Relaxed surfaces of Na2MnTeO6 (R3)

Miller indices refer to the conventional cell with roughly a = 5.2 Å, c = 16.0 Å. A slab's termination, or an adsorbate's site, needn't be the most stable one. Unless it was free, the lattice is the bulk crystal's, which may come from another functional.

A (0001) slab (2 Mn, 4 Na, 12 O and 2 Te atoms, net moment 6 μB), relaxed in r2SCAN+U with the first 8 atoms held:
20
Lattice="5.1157 0 0 -2.5579 4.4303 0 0 0 24.5761" pbc="T T F"
O -0.962 1.708 10.703
O 1.56 2.743 10.703
O -0.598 4.41 10.703
Na 0 0 11.884
Na 0 2.954 12.692
O 3.575 0.199 13.824
O 0.943 1.235 13.824
O 3.156 2.996 13.824
Na 0 0 7.621
O 3.132 0.028 8.532
O 1.016 1.704 8.532
O 3.526 2.699 8.532
Te 0 2.954 9.58
Mn 2.558 1.477 9.655
Mn 0 0 14.943
Te 2.558 1.477 14.871
O 1.569 0.24 15.982
O 4.124 1.239 15.982
O 1.981 2.952 15.982
Na 0 2.954 16.898
